Relaxed structures from a DFT study of the etch step (*N)2(*NH)Si(NH2) + HF(g) → (*N)2SiF(NH2)···*NH2 (HF adding across the Si-N back bond (to *NH), with a neighbouring group of the surface as the proton's relay) on amorphous Si3N4 with 4.3 NH2 and 4.3 NH per nm²

They can include metastable forms, forms that only their symmetry keeps from distorting, and reference structures, such as a clean host or a free molecule. Many lattices were held, and may come from another functional. Learned potentials proposed many of the starting structures, and made any amorphous part.

A slab (1 F, 29 H, 46 N and 31 Si atoms), relaxed in r2SCAN+rVV10 with the first 39 atoms held:
107
Lattice="10.7284 0 0 0.5929 10.8538 0 0 0 22.5" pbc="T T F"
H 2.188 4.547 6
H 5.754 2.33 6.18
H 10.494 4.261 6.169
H 3.997 7.335 6.398
H 6.981 8.052 6.418
H 3.483 2.948 6.589
H 6.258 10.457 6.727
H 5.228 4.859 6.786
Si 1.007 4.577 6.898
H 1.956 8.568 7.009
H 10.335 1.802 7.179
N 3.734 6.919 7.282
Si 5.192 1.868 7.478
N 3.711 2.662 7.536
N 8.811 6.255 7.483
H 2.967 10.382 7.474
N 5.474 0.144 7.553
H 8.732 0.884 7.606
H 11.187 8.916 7.608
N 0.959 6.191 7.706
Si 7.428 7.49 7.714
N 8.138 0.096 7.828
Si 4.791 5.75 7.882
Si 2.231 7.385 7.867
N 10.335 8.554 8.019
N 1.193 3.546 8.275
Si 10.277 6.88 8.401
N 3.258 10.443 8.433
Si 10.619 2.415 8.501
N 6.178 6.616 8.522
Si 6.697 0.455 8.707
N 6.376 2.136 8.839
Si 2.889 3.427 8.774
Si 9.291 9.658 8.783
Si 8.696 4.95 8.914
N 7.897 8.588 8.904
N 9.094 3.269 8.985
N 3.942 4.813 9.137
N 2.371 7.853 9.543
Si 2.208 0.772 9.625
N 0.485 1.08 9.59
Si 3.514 9.245 9.624
Si 7.538 2.999 9.779
N 9.824 5.938 9.775
N 7.282 4.707 9.915
N 3.062 2.228 10.002
N 5.034 8.662 10.068
Si 6.73 8.957 10.147
Si 6.475 6.21 10.216
N 7.02 10.668 10.303
N 9.577 10.429 10.415
Si 3.969 5.049 10.839
N 3.299 10.501 10.825
Si 10.514 0.113 10.964
Si 1.943 7.018 11.107
N 7.168 7.576 11.12
N 8.115 2.155 11.186
Si 7.718 0.429 11.255
N 2.338 5.301 11.278
N 5.066 6.254 11.257
Si 10.038 5.635 11.427
Si 3.649 2.37 11.64
N 4.651 3.707 11.612
Si 4.681 7.899 11.635
N 10.607 4.015 11.746
N 11.091 6.935 11.818
N 0.845 9.528 11.776
Si 9.544 2.675 12.162
N 3.018 7.926 12.15
N 4.564 1.11 12.347
N 10.514 1.232 12.318
Si 4.21 10.57 12.293
Si 1.504 4.198 12.388
N 8.657 5.765 12.415
H 5.123 3.922 12.48
N 2.222 2.614 12.598
N 5.224 9.211 12.628
Si 7.846 7.229 12.655
Si 10.618 8.362 12.665
N 7.259 0.281 12.936
Si 2.096 9.233 12.935
H 8.569 5.018 13.105
N 8.985 8.426 13.08
Si 1.273 1.324 13.279
H 8.584 9.331 13.324
N 2.857 10.708 13.385
Si 5.826 1.081 13.497
H 8.042 0.496 13.552
H 5.477 9.034 13.594
N 8.955 3.165 13.718
H 6.702 3.31 13.783
H 5.993 6.398 13.906
N 1.614 4.903 13.951
N 6.714 7.106 13.952
N 0.949 8.599 14.031
H 1.32 5.864 14.059
N 6.154 2.585 14.225
H 8.334 2.561 14.243
H 9.73 3.42 14.325
F 5.28 0.223 14.741
H 1.322 4.331 14.733
H 1.095 7.973 14.808
N 0.783 1.828 14.86
H 5.495 2.955 14.895
H 7.093 7.161 14.887
H 10.756 1.275 15.253
H 1.546 1.816 15.529
